Relaxed structures: I4/mcm BaTe2(100) on Fddd BaAu2P4(111)

2 cells of BaTe2(100) on 2 of BaAu2P4(111), with [01-1] along [1-10]; the film is strained by +0.9% and −4.7% in the plane and +1.8% along its normal. The learned potential PET-MAD placed the film on the substrate, for up to three pairs of terminations. DFT then relaxed up to 6 Å on each side of the interface, with the rest of the substrate held and the rest of the film rigid, and the same atoms of each slab alone.

The interface (40 Au, 48 Ba, 80 P and 56 Te atoms), relaxed in r2SCAN+rVV10:
224
Lattice="11.027 0 0 1.9262 11.2427 0 0 0 64" pbc="T T F"
Au 3.5 3.47 6.737
Au 9.014 3.47 6.737
P 3.28 9.191 6.917
P 8.794 9.191 6.917
Ba 6.294 5.091 7.576
Ba 11.807 5.091 7.576
Au 6.766 8.537 7.716
Au 12.28 8.537 7.716
P 0.468 1.194 8.262
P 5.982 1.194 8.262
P 4.553 8.512 8.425
P 10.066 8.512 8.425
P 2.473 1.011 9.075
P 7.986 1.011 9.075
P 3.22 3.056 9.05
P 8.734 3.056 9.05
P 3.869 6.628 9.32
P 9.382 6.628 9.32
P 5.318 2.824 9.573
P 10.831 2.824 9.573
Au 1.726 6.766 10.257
Au 7.24 6.766 10.257
Ba 6.921 10.262 10.662
Ba 12.435 10.262 10.662
P 5.085 6.342 11.108
P 10.599 6.342 11.108
Au 2.302 0.798 11.447
Au 7.816 0.798 11.447
Au 5.156 2.35 11.86
Au 10.67 2.35 11.86
Ba 2.456 4.302 12.306
Ba 7.97 4.302 12.306
P 4.622 8.168 12.286
P 10.136 8.168 12.286
Au 2.456 7.777 13.142
Au 7.97 7.777 13.142
P 2.228 0.104 13.707
P 7.741 0.104 13.707
P 5.804 7.736 14.082
P 11.317 7.736 14.082
P 4.984 2.091 14.185
P 10.498 2.091 14.185
P 6.272 11.213 14.261
P 11.786 11.213 14.261
P 5.453 5.568 14.364
P 10.966 5.568 14.364
P 1.589 1.957 14.739
P 7.103 1.957 14.739
Au 3.287 5.527 15.304
Au 8.8 5.527 15.304
Ba 3.287 9.002 16.14
Ba 8.8 9.002 16.14
P 1.121 5.135 16.161
P 6.635 5.135 16.161
Au 6.044 10.841 16.582
Au 11.557 10.841 16.582
Au 1.361 1.234 16.976
Au 6.874 1.234 16.976
Ba 4.117 3.073 17.418
Ba 9.631 3.073 17.418
P 6.283 6.939 17.397
P 11.797 6.939 17.397
Au 4.117 6.548 18.253
Au 9.631 6.548 18.253
P 5.815 10.118 18.819
P 11.328 10.118 18.819
P 1.952 6.507 19.194
P 7.465 6.507 19.194
P 1.132 0.861 19.296
P 6.645 0.861 19.296
P 2.42 9.984 19.373
P 7.933 9.984 19.373
P 1.6 4.338 19.475
P 7.114 4.338 19.475
P 3.251 0.728 19.851
P 8.764 0.728 19.851
Au 4.948 4.298 20.416
Au 10.461 4.298 20.416
P 2.782 3.906 21.272
P 8.296 3.906 21.272
Ba 4.948 7.773 21.252
Ba 10.462 7.773 21.252
Au 2.191 9.612 21.694
Au 7.705 9.612 21.694
Au 3.022 0.004 22.087
Au 8.535 0.004 22.087
Ba 5.779 1.844 22.529
Ba 11.292 1.844 22.529
P 2.431 5.71 22.509
P 7.944 5.71 22.509
Au 5.779 5.318 23.365
Au 11.292 5.318 23.365
P 1.962 8.888 23.93
P 7.476 8.888 23.93
P 3.613 5.278 24.306
P 9.126 5.278 24.306
P 4.719 10.875 24.408
P 10.233 10.875 24.408
P 4.081 8.755 24.485
P 9.595 8.755 24.485
P 3.261 3.109 24.587
P 8.775 3.109 24.587
P 6.838 10.741 24.962
P 12.351 10.741 24.962
Au 1.096 3.069 25.528
Au 6.609 3.069 25.528
P 4.443 2.677 26.384
P 9.957 2.677 26.384
Ba 6.609 6.543 26.363
Ba 12.123 6.543 26.363
Au 9.325 8.438 26.807
Au 3.804 8.486 26.836
Au 6.541 9.916 27.17
Au 12.063 9.977 27.175
P 9.612 4.533 27.531
Ba 7.324 0.539 27.683
Ba 1.955 0.638 27.733
P 4.156 4.485 27.657
Au 7.465 4.052 28.385
Au 1.966 4.164 28.425
P 8.96 7.84 29.048
P 3.417 7.901 29.099
P 10.812 4.154 29.325
P 5.353 3.985 29.441
P 6.234 9.647 29.498
P 11.614 9.699 29.472
P 4.929 1.829 29.746
P 10.599 1.982 29.666
P 11.023 7.567 29.711
P 5.483 7.57 29.803
P 2.652 9.768 30.136
P 8.279 9.589 30.222
Au 8.417 1.816 30.49
Au 2.844 1.952 30.814
Ba 8.28 5.469 31.148
Ba 2.516 5.693 31.236
P 6.312 1.298 31.335
P 0.649 1.789 31.568
Au 5.13 8.333 32.017
Au 10.737 7.349 32.073
Te 2.269 8.88 32.542
Te 10.908 3.824 32.917
Te 6.04 3.318 33.032
Te 5.792 10.717 33.078
Ba 8.988 9.843 33.447
Ba 10.492 0.686 34.293
Te 9.37 6.607 34.339
Ba 2.838 3.23 34.501
Ba 5.887 6.645 34.657
Te 7.141 1.712 35.086
Te 2.546 6.683 35.053
Te 4.565 11.209 35.494
Te 11.16 9.782 36.734
Te 11.399 2.893 36.87
Te 4.992 4.135 37.005
Te 6.878 8.734 37.062
Ba 11.331 6.37 37.651
Ba 3.477 9.01 37.837
Ba 4.927 0.751 37.999
Ba 8.18 3.515 37.953
Te 1.573 1.335 38.848
Te 8.049 6.956 38.848
Te 8.211 0.07 38.854
Te 3.66 5.691 38.854
Te 5.931 2.884 40.523
Te 10.321 4.149 40.519
Te 12.408 8.505 40.523
Te 5.771 9.77 40.519
Ba 2.612 3.514 41.491
Ba 9.089 9.135 41.491
Ba 10.403 0.705 41.55
Ba 5.853 6.326 41.55
Te 2.697 0.07 42.521
Te 7.086 1.335 42.515
Te 9.174 5.691 42.521
Te 2.536 6.956 42.515
Te 11.445 2.884 44.191
Te 4.808 4.149 44.187
Te 6.894 8.505 44.191
Te 11.284 9.77 44.187
Ba 4.89 0.705 45.218
Ba 8.126 3.514 45.158
Ba 11.367 6.326 45.218
Ba 3.575 9.135 45.158
Te 8.211 0.07 46.189
Te 1.573 1.335 46.183
Te 3.66 5.691 46.189
Te 8.049 6.956 46.183
Te 5.931 2.884 47.858
Te 10.321 4.149 47.854
Te 12.408 8.505 47.858
Te 5.771 9.77 47.854
Ba 2.612 3.514 48.826
Ba 9.089 9.135 48.826
Ba 10.403 0.705 48.885
Ba 5.853 6.326 48.885
Te 2.697 0.07 49.856
Te 7.086 1.335 49.851
Te 9.174 5.691 49.856
Te 2.536 6.956 49.851
Te 11.445 2.884 51.526
Te 4.808 4.149 51.522
Te 6.894 8.505 51.526
Te 11.284 9.77 51.522
Ba 8.124 3.51 52.519
Ba 3.574 9.131 52.519
Ba 4.89 0.702 52.562
Ba 11.366 6.323 52.562
Te 8.191 0.046 53.516
Te 1.594 1.354 53.505
Te 3.641 5.668 53.516
Te 8.07 6.975 53.505
Te 5.971 2.805 55.296
Te 10.284 4.222 55.296
Te 12.447 8.426 55.296
Te 5.733 9.843 55.296
Ba 10.411 0.695 56.076
Ba 2.613 3.503 56.056
Ba 5.86 6.317 56.076
Ba 9.09 9.124 56.056
Te 7.172 1.227 57.239
Te 2.621 6.848 57.239
Te 2.624 0.165 57.257
Te 9.101 5.787 57.257

The strained slab of I4/mcm BaTe2(100) alone (28 Ba and 56 Te atoms), relaxed in r2SCAN+rVV10:
84
Lattice="11.027 0 0 1.9262 11.2427 0 0 0 38.4" pbc="T T F"
Te 5.062 1.544 7.148
Te 9.6 2.605 7.153
Te 11.538 7.164 7.15
Te 5.049 8.226 7.151
Ba 1.817 2.071 8.293
Ba 5.053 4.885 8.314
Ba 8.292 7.694 8.293
Ba 11.529 10.506 8.314
Te 8.405 4.187 9.103
Te 1.701 5.581 9.102
Te 3.855 9.807 9.102
Te 8.177 11.204 9.102
Te 10.632 1.417 10.859
Te 4.022 2.736 10.862
Te 6.081 7.039 10.86
Te 10.498 8.357 10.861
Ba 7.326 2.075 11.812
Ba 2.775 7.696 11.812
Ba 10.566 4.887 11.858
Ba 6.015 10.508 11.858
Te 2.858 4.254 12.864
Te 7.247 5.519 12.859
Te 9.335 9.875 12.864
Te 2.697 11.14 12.859
Te 5.129 1.446 14.534
Te 9.519 2.711 14.53
Te 11.606 7.068 14.534
Te 4.969 8.333 14.53
Ba 1.81 2.076 15.502
Ba 8.286 7.697 15.502
Ba 5.051 4.888 15.561
Ba 11.527 10.51 15.561
Te 8.372 4.254 16.532
Te 1.734 5.519 16.526
Te 3.821 9.875 16.532
Te 8.21 11.14 16.526
Te 10.643 1.446 18.201
Te 4.006 2.711 18.198
Te 6.092 7.068 18.201
Te 10.482 8.333 18.198
Ba 7.323 2.076 19.169
Ba 10.564 4.888 19.229
Ba 2.773 7.697 19.169
Ba 6.014 10.51 19.229
Te 2.858 4.254 20.2
Te 7.247 5.519 20.194
Te 9.335 9.875 20.2
Te 2.697 11.14 20.194
Te 5.129 1.446 21.869
Te 9.519 2.711 21.865
Te 11.606 7.068 21.869
Te 4.969 8.333 21.865
Ba 1.81 2.076 22.837
Ba 8.286 7.697 22.837
Ba 5.051 4.888 22.896
Ba 11.527 10.51 22.896
Te 8.372 4.254 23.867
Te 1.734 5.519 23.862
Te 3.821 9.875 23.867
Te 8.21 11.14 23.862
Te 10.643 1.446 25.537
Te 4.006 2.711 25.533
Te 6.092 7.068 25.537
Te 10.482 8.333 25.533
Ba 7.322 2.073 26.53
Ba 2.771 7.694 26.53
Ba 10.564 4.886 26.573
Ba 6.014 10.507 26.573
Te 2.839 4.23 27.527
Te 7.268 5.538 27.516
Te 9.316 9.851 27.527
Te 2.718 11.159 27.516
Te 5.169 1.367 29.306
Te 9.482 2.784 29.307
Te 11.645 6.989 29.306
Te 4.931 8.405 29.307
Ba 1.811 2.066 30.067
Ba 5.058 4.879 30.087
Ba 8.288 7.687 30.067
Ba 11.535 10.501 30.087
Te 8.298 4.349 31.267
Te 1.819 5.411 31.25
Te 3.748 9.971 31.267
Te 8.296 11.032 31.25

The interface (40 Au, 48 Ba, 80 P and 56 Te atoms), relaxed in r2SCAN+rVV10:
224
Lattice="11.027 0 0 1.9262 11.2427 0 0 0 64" pbc="T T F"
Au 0.475 2.021 6.637
Au 5.988 2.021 6.637
P 3.309 9.566 7.271
P 8.823 9.566 7.271
Ba 6.408 5.315 7.779
Ba 11.922 5.315 7.779
Au 6.781 8.837 7.99
Au 12.294 8.837 7.99
P 0.467 1.458 8.848
P 5.98 1.458 8.848
P 4.582 8.834 8.774
P 10.096 8.834 8.774
P 3.194 3.546 9.188
P 8.708 3.546 9.188
P 2.58 1.452 9.361
P 8.093 1.452 9.361
P 3.921 6.835 9.432
P 9.435 6.835 9.432
P 5.243 3.307 9.854
P 10.757 3.307 9.854
Au 1.791 6.881 10.441
Au 7.304 6.881 10.441
Ba 6.9 10.236 11.109
Ba 12.414 10.236 11.109
P 5.125 6.404 11.221
P 10.639 6.404 11.221
Au 2.292 0.895 11.641
Au 7.805 0.895 11.641
Au 5.155 2.462 12.044
Au 10.669 2.462 12.044
Ba 2.456 4.302 12.473
Ba 7.97 4.302 12.473
P 4.622 8.168 12.453
P 10.136 8.168 12.453
Au 2.456 7.777 13.309
Au 7.97 7.777 13.309
P 2.228 0.104 13.874
P 7.741 0.104 13.874
P 5.804 7.736 14.25
P 11.317 7.736 14.25
P 4.984 2.091 14.352
P 10.498 2.091 14.352
P 6.272 11.213 14.429
P 11.786 11.213 14.429
P 5.453 5.568 14.531
P 10.966 5.568 14.531
P 1.589 1.957 14.906
P 7.103 1.957 14.906
Au 3.287 5.527 15.472
Au 8.8 5.527 15.472
P 1.121 5.135 16.328
P 6.635 5.135 16.328
Ba 3.287 9.002 16.307
Ba 8.8 9.002 16.307
Au 6.044 10.841 16.75
Au 11.557 10.841 16.75
Au 1.361 1.234 17.143
Au 6.874 1.234 17.143
Ba 4.117 3.073 17.585
Ba 9.631 3.073 17.585
P 6.283 6.939 17.564
P 11.797 6.939 17.564
Au 4.117 6.548 18.421
Au 9.631 6.548 18.421
P 5.815 10.118 18.986
P 11.328 10.118 18.986
P 1.952 6.507 19.361
P 7.465 6.507 19.361
P 1.132 0.861 19.464
P 6.645 0.861 19.464
P 2.42 9.984 19.54
P 7.933 9.984 19.54
P 1.6 4.338 19.642
P 7.114 4.338 19.642
P 3.251 0.728 20.018
P 8.764 0.728 20.018
Au 4.948 4.298 20.583
Au 10.461 4.298 20.583
P 2.782 3.906 21.44
P 8.296 3.906 21.44
Ba 4.948 7.773 21.419
Ba 10.462 7.773 21.419
Au 2.191 9.612 21.861
Au 7.705 9.612 21.861
Au 3.022 0.004 22.254
Au 8.535 0.004 22.254
Ba 5.779 1.844 22.697
Ba 11.292 1.844 22.697
P 2.431 5.71 22.676
P 7.944 5.71 22.676
Au 5.779 5.318 23.532
Au 11.292 5.318 23.532
P 1.962 8.888 24.098
P 7.476 8.888 24.098
P 3.613 5.278 24.473
P 9.126 5.278 24.473
P 4.719 10.875 24.575
P 10.233 10.875 24.575
P 4.081 8.755 24.652
P 9.595 8.755 24.652
P 3.261 3.109 24.754
P 8.775 3.109 24.754
P 6.838 10.741 25.13
P 12.351 10.741 25.13
Au 1.096 3.069 25.695
Au 6.609 3.069 25.695
Ba 6.609 6.543 26.53
Ba 12.123 6.543 26.53
P 4.443 2.677 26.551
P 9.957 2.677 26.551
Au 3.896 8.41 26.978
Au 9.417 8.425 27.019
Au 6.641 9.987 27.361
Au 12.178 9.965 27.403
P 4.025 4.571 27.63
Ba 7.519 0.717 27.8
P 9.624 4.455 27.834
Ba 1.979 0.603 27.918
Au 1.911 4.02 28.547
Au 7.393 4.155 28.593
P 3.705 7.773 29.239
P 9.164 7.84 29.328
P 5.187 4.361 29.461
P 10.829 3.844 29.574
P 5.846 7.597 29.689
P 6.395 9.742 29.713
P 10.39 1.667 29.813
P 12.011 9.708 29.783
P 4.825 2.267 30.03
P 11.233 7.655 29.996
P 8.56 9.83 30.087
P 3.127 9.64 30.3
Au 8.252 1.757 30.89
Au 2.688 2.051 31.02
Ba 2.562 5.555 31.392
Ba 8.54 5.087 31.477
P 0.548 1.247 31.603
P 6.193 2.489 31.742
Te 5.732 7.064 32.166
Au 8.932 10.292 32.332
Te 10.997 7.337 32.518
Au 3.754 9.266 32.514
Te 4.753 0.907 33.064
Te 10.06 2.696 33.301
Ba 12.069 10.443 33.861
Ba 5.276 4.433 34.48
Ba 8.053 7.976 34.529
Ba 1.931 2.065 34.621
Te 6.788 0.079 34.91
Te 2.078 5.497 34.977
Te 8.477 4.551 35.147
Te 4.359 9.731 35.075
Te 10.675 8.397 36.762
Te 10.667 1.274 36.897
Te 6.058 6.998 37.02
Te 4.242 2.492 37.083
Ba 10.765 4.878 37.727
Ba 2.859 7.654 37.756
Ba 7.536 2.1 37.918
Ba 6.191 10.386 37.985
Te 3.036 4.196 38.883
Te 7.425 5.461 38.877
Te 9.512 9.818 38.883
Te 2.875 11.082 38.877
Te 9.697 2.654 40.549
Te 5.146 8.275 40.549
Te 5.307 1.389 40.553
Te 11.783 7.01 40.553
Ba 1.988 2.018 41.52
Ba 8.464 7.64 41.52
Ba 5.229 4.831 41.58
Ba 11.705 10.452 41.58
Te 1.911 5.461 42.545
Te 8.388 11.082 42.545
Te 8.549 4.196 42.551
Te 3.999 9.818 42.551
Te 10.82 1.389 44.22
Te 4.183 2.654 44.216
Te 6.27 7.01 44.22
Te 10.66 8.275 44.216
Ba 7.501 2.018 45.188
Ba 10.742 4.831 45.247
Ba 2.951 7.64 45.188
Ba 6.192 10.452 45.247
Te 3.036 4.196 46.218
Te 7.425 5.461 46.213
Te 9.512 9.818 46.218
Te 2.875 11.082 46.213
Te 5.307 1.389 47.888
Te 9.697 2.654 47.884
Te 11.783 7.01 47.888
Te 5.146 8.275 47.884
Ba 1.988 2.018 48.856
Ba 5.229 4.831 48.915
Ba 8.464 7.64 48.856
Ba 11.705 10.452 48.915
Te 8.549 4.196 49.886
Te 1.911 5.461 49.88
Te 3.999 9.818 49.886
Te 8.388 11.082 49.88
Te 10.82 1.389 51.555
Te 4.183 2.654 51.552
Te 6.27 7.01 51.555
Te 10.66 8.275 51.552
Ba 7.5 2.015 52.549
Ba 2.949 7.636 52.549
Ba 10.742 4.828 52.592
Ba 6.191 10.45 52.592
Te 3.017 4.173 53.546
Te 7.446 5.48 53.535
Te 9.493 9.794 53.546
Te 2.895 11.101 53.535
Te 5.346 1.31 55.325
Te 9.659 2.727 55.326
Te 11.823 6.931 55.325
Te 5.109 8.348 55.326
Ba 1.989 2.008 56.086
Ba 5.236 4.822 56.106
Ba 8.465 7.629 56.086
Ba 11.712 10.443 56.106
Te 8.476 4.292 57.286
Te 1.997 5.353 57.269
Te 3.926 9.913 57.286
Te 8.473 10.974 57.269

The interface (40 Au, 48 Ba, 80 P and 56 Te atoms), relaxed in r2SCAN+rVV10:
224
Lattice="11.027 0 0 1.9262 11.2427 0 0 0 64.8" pbc="T T F"
Ba 3.818 0.257 6.656
Ba 9.332 0.257 6.656
Au 3.313 3.715 7.027
Au 8.826 3.715 7.027
P 3.291 9.38 6.99
P 8.804 9.38 6.99
Au 6.753 8.671 7.82
Au 12.266 8.671 7.82
P 0.64 1.189 8.54
P 6.153 1.189 8.54
P 4.542 8.723 8.602
P 10.055 8.723 8.602
P 3.421 3.193 9.245
P 8.935 3.193 9.245
P 2.655 1.099 9.316
P 8.168 1.099 9.316
P 3.82 6.772 9.307
P 9.334 6.772 9.307
P 5.539 2.981 9.668
P 11.053 2.981 9.668
Au 1.653 6.793 10.166
Au 7.166 6.793 10.166
Ba 7.093 10.14 10.955
Ba 12.607 10.14 10.955
P 5.033 6.391 11.084
P 10.546 6.391 11.084
Au 2.43 0.801 11.603
Au 7.944 0.801 11.603
Au 5.19 2.382 11.932
Au 10.703 2.382 11.932
Ba 2.456 4.302 12.398
Ba 7.97 4.302 12.398
P 4.622 8.168 12.377
P 10.136 8.168 12.377
Au 2.456 7.777 13.233
Au 7.97 7.777 13.233
P 2.228 0.104 13.799
P 7.741 0.104 13.799
P 5.804 7.736 14.174
P 11.317 7.736 14.174
P 4.984 2.091 14.276
P 10.498 2.091 14.276
P 6.272 11.213 14.353
P 11.786 11.213 14.353
P 5.453 5.568 14.455
P 10.966 5.568 14.455
P 1.589 1.957 14.831
P 7.103 1.957 14.831
Au 3.287 5.527 15.396
Au 8.8 5.527 15.396
Ba 3.287 9.002 16.231
Ba 8.8 9.002 16.231
P 1.121 5.135 16.252
P 6.635 5.135 16.252
Au 6.044 10.841 16.674
Au 11.557 10.841 16.674
Au 1.361 1.234 17.067
Au 6.874 1.234 17.067
Ba 4.117 3.073 17.509
Ba 9.631 3.073 17.509
P 6.283 6.939 17.488
P 11.797 6.939 17.488
Au 4.117 6.548 18.345
Au 9.631 6.548 18.345
P 5.815 10.118 18.91
P 11.328 10.118 18.91
P 1.952 6.507 19.286
P 7.465 6.507 19.286
P 1.132 0.861 19.388
P 6.645 0.861 19.388
P 2.42 9.984 19.465
P 7.933 9.984 19.465
P 1.6 4.338 19.567
P 7.114 4.338 19.567
P 3.251 0.728 19.942
P 8.764 0.728 19.942
Au 4.948 4.298 20.507
Au 10.461 4.298 20.507
Ba 4.948 7.773 21.343
Ba 10.462 7.773 21.343
P 2.782 3.906 21.364
P 8.296 3.906 21.364
Au 2.191 9.612 21.785
Au 7.705 9.612 21.785
Au 3.022 0.004 22.178
Au 8.535 0.004 22.178
Ba 5.779 1.844 22.621
Ba 11.292 1.844 22.621
P 2.431 5.71 22.6
P 7.944 5.71 22.6
Au 5.779 5.318 23.456
Au 11.292 5.318 23.456
P 1.962 8.888 24.022
P 7.476 8.888 24.022
P 3.613 5.278 24.397
P 9.126 5.278 24.397
P 4.719 10.875 24.499
P 10.233 10.875 24.499
P 4.081 8.755 24.576
P 9.595 8.755 24.576
P 3.261 3.109 24.678
P 8.775 3.109 24.678
P 6.838 10.741 25.054
P 12.351 10.741 25.054
Au 1.096 3.069 25.619
Au 6.609 3.069 25.619
P 4.443 2.677 26.475
P 9.957 2.677 26.475
Ba 6.609 6.543 26.455
Ba 12.123 6.543 26.455
Au 3.79 8.419 26.907
Au 9.277 8.549 26.873
Au 12.051 9.951 27.244
Au 6.518 9.957 27.268
Ba 7.37 0.65 27.517
Ba 1.919 0.698 27.849
P 9.589 4.45 27.774
P 4.209 4.335 27.935
Au 7.505 3.881 28.694
Au 2.024 4.121 28.745
P 8.898 7.833 29.037
P 3.307 7.6 29.113
P 10.847 4 29.532
P 5.446 7.313 29.46
P 10.957 7.339 29.517
P 6.048 9.443 29.526
P 11.668 9.481 29.519
P 4.833 1.432 29.598
P 5.399 3.599 29.67
P 10.643 1.857 30.037
P 2.724 9.485 30.046
P 8.032 9.316 30.448
Au 8.453 1.251 30.52
P 6.318 0.335 30.784
Au 2.872 1.59 30.93
Au 9.929 5.412 31.157
Au 6.381 6.533 31.426
P 0.805 2.062 31.911
Ba 10.751 8.768 32.402
Ba 4.816 9.478 32.526
Te 8.288 6.064 33.129
Te 5.683 0.455 33.284
Te 0.152 0.105 33.363
Te 1.786 6.361 33.789
Ba 1.357 2.967 35.146
Ba 5.198 5.368 35.123
Ba 8.472 0.992 35.28
Te 11.565 7.95 35.736
Ba 8.021 8.494 35.657
Te 4.737 8.873 35.851
Te 4.967 1.941 36.031
Te 9.115 4.073 36.045
Te 0.317 0.644 37.611
Te 2.716 5.023 37.693
Te 7.132 6.139 37.905
Te 8.953 10.756 37.965
Ba 3.673 -0.001 38.609
Ba 2.602 8.448 38.631
Ba 10.426 5.637 38.74
Ba 7.071 2.86 38.855
Te 10.41 2.19 39.745
Te 3.772 3.455 39.739
Te 5.859 7.812 39.745
Te 10.248 9.076 39.739
Te 6.044 0.648 41.41
Te 8.13 5.004 41.414
Te 1.493 6.269 41.41
Te 3.58 10.625 41.414
Ba 9.362 0.012 42.382
Ba 1.576 2.825 42.441
Ba 4.811 5.634 42.382
Ba 8.052 8.446 42.441
Te 4.896 2.19 43.413
Te 9.285 3.455 43.407
Te 11.373 7.812 43.413
Te 4.735 9.076 43.407
Te 0.53 0.648 45.078
Te 2.617 5.004 45.082
Te 7.007 6.269 45.078
Te 9.093 10.625 45.082
Ba 3.848 0.012 46.05
Ba 10.325 5.634 46.05
Ba 7.089 2.825 46.109
Ba 2.539 8.446 46.109
Te 10.41 2.19 47.08
Te 3.772 3.455 47.074
Te 5.859 7.812 47.08
Te 10.248 9.076 47.074
Te 6.044 0.648 48.746
Te 8.13 5.004 48.749
Te 1.493 6.269 48.746
Te 3.58 10.625 48.749
Ba 9.362 0.012 49.717
Ba 4.811 5.634 49.717
Ba 1.576 2.825 49.777
Ba 8.052 8.446 49.777
Te 4.896 2.19 50.748
Te 9.285 3.455 50.742
Te 11.373 7.812 50.748
Te 4.735 9.076 50.742
Te 0.53 0.648 52.413
Te 2.617 5.004 52.417
Te 7.007 6.269 52.413
Te 9.093 10.625 52.417
Ba 3.847 0.009 53.41
Ba 10.323 5.63 53.41
Ba 7.089 2.822 53.454
Ba 2.538 8.444 53.454
Te 10.391 2.167 54.407
Te 3.793 3.474 54.397
Te 5.84 7.788 54.407
Te 10.269 9.095 54.397
Te 6.006 0.721 56.187
Te 8.17 4.925 56.187
Te 1.456 6.342 56.187
Te 3.62 10.546 56.187
Ba 9.363 0.002 56.947
Ba 4.812 5.623 56.947
Ba 1.583 2.816 56.968
Ba 8.059 8.437 56.968
Te 4.823 2.286 58.148
Te 9.371 3.347 58.131
Te 11.3 7.907 58.148
Te 4.82 8.968 58.131
